Relaxed crystal structures

K2PtI6 (Fm-3m), relaxed in r2SCAN:
{"group": "Fm-3m", "cell": {"a": 11.274}, "sites": [["K", "8c", 0.25, 0.25, 0.25], ["Pt", "4a", 0, 0, 0], ["I", "24e", 0.2386, 0, 0]]}

K6PtTe2 (Fm-3m), relaxed in PBE:
{"group": "Fm-3m", "cell": {"a": 11.401}, "sites": [["Te", "8c", 0.25, 0.25, 0.25], ["Pt", "4a", 0, 0, 0], ["K", "24e", 0.253, 0, 0]]}

Li6PtTe2 (Fm-3m), relaxed in PBE:
{"group": "Fm-3m", "cell": {"a": 8.947}, "sites": [["Te", "8c", 0.25, 0.25, 0.25], ["Pt", "4a", 0, 0, 0], ["Li", "24e", 0.2604, 0, 0]]}

Tl2PtI6 (Fm-3m), relaxed in r2SCAN:
{"group": "Fm-3m", "cell": {"a": 11.134}, "sites": [["Tl", "8c", 0.25, 0.25, 0.25], ["Pt", "4a", 0, 0, 0], ["I", "24e", 0.2408, 0, 0]]}

Na2PtI6 (Fm-3m), relaxed in r2SCAN:
{"group": "Fm-3m", "cell": {"a": 11.149}, "sites": [["Na", "8c", 0.25, 0.25, 0.25], ["Pt", "4a", 0, 0, 0], ["I", "24e", 0.2405, 0, 0]]}
